Relaxed crystal structures

ZnMnO2 (Pmc21), relaxed in r2SCAN:
{"group": "Pmc2_1", "cell": {"a": 3.237, "b": 5.757, "c": 5.313}, "sites": [["Mn", "2a", 0, 0.3407, 0], ["Zn", "2b", 0.5, 0.8421, 0.0006], ["O", "2a", 0, 0.3224, 0.3831], ["O", "2b", 0.5, 0.8379, 0.3723]]}

Zn2MnO3 (Cmc21), relaxed in r2SCAN:
{"group": "Cmc2_1", "cell": {"a": 9.82, "b": 5.683, "c": 5.263}, "sites": [["Mn", "4a", 0, 0.338, 0], ["Zn", "8b", 0.3315, 0.3381, 0.0001], ["O", "4a", 0, 0.3198, 0.3863], ["O", "8b", 0.329, 0.3354, 0.3758]]}

CuZn2GaO4 (Pmn21), relaxed in r2SCAN:
{"group": "Pmn2_1", "cell": {"a": 6.578, "b": 5.506, "c": 5.218}, "sites": [["Zn", "4b", 0.2485, 0.3269, 0], ["Cu", "2a", 0, 0.7695, -0.0272], ["Ga", "2a", 0, 0.1611, 0.5069], ["O", "2a", 0, 0.8433, 0.3968], ["O", "2a", 0, 0.1821, 0.8606], ["O", "4b", 0.2235, 0.3295, 0.3818]]}

CuZn2GaO4 (Pmn21), relaxed in PBEsol:
{"group": "Pmn2_1", "cell": {"a": 6.555, "b": 5.497, "c": 5.215}, "sites": [["Zn", "4b", 0.2481, 0.3276, 0], ["Cu", "2a", 0, 0.7698, 0.9716], ["Ga", "2a", 0, 0.1585, 0.5074], ["O", "2a", 0, 0.8406, 0.3911], ["O", "2a", 0, 0.1772, 0.8629], ["O", "4b", 0.2248, 0.3287, 0.3817]]}

LiZn2InO4 (R-3m), relaxed in r2SCAN:
{"group": "R-3m", "cell": {"a": 3.2, "c": 30.809}, "sites": [["In", "3a", 0, 0, 0], ["Li", "3b", 0, 0, 0.5], ["Zn", "6c", 0, 0, 0.2334], ["O", "6c", 0, 0, 0.2968], ["O", "6c", 0, 0, 0.1242]]}

Zn3Mn2O5 (Cmc21), relaxed in r2SCAN:
{"group": "Cmc2_1", "cell": {"a": 16.512, "b": 5.646, "c": 5.269}, "sites": [["Zn", "4a", 0, 0.3339, 0], ["Mn", "8b", 0.2001, 0.3303, -0.0034], ["Zn", "8b", 0.4037, 0.3353, 0.001], ["O", "4a", 0, 0.336, 0.3763], ["O", "8b", 0.1955, 0.3262, 0.3854], ["O", "8b", 0.4033, 0.3358, 0.3764]]}
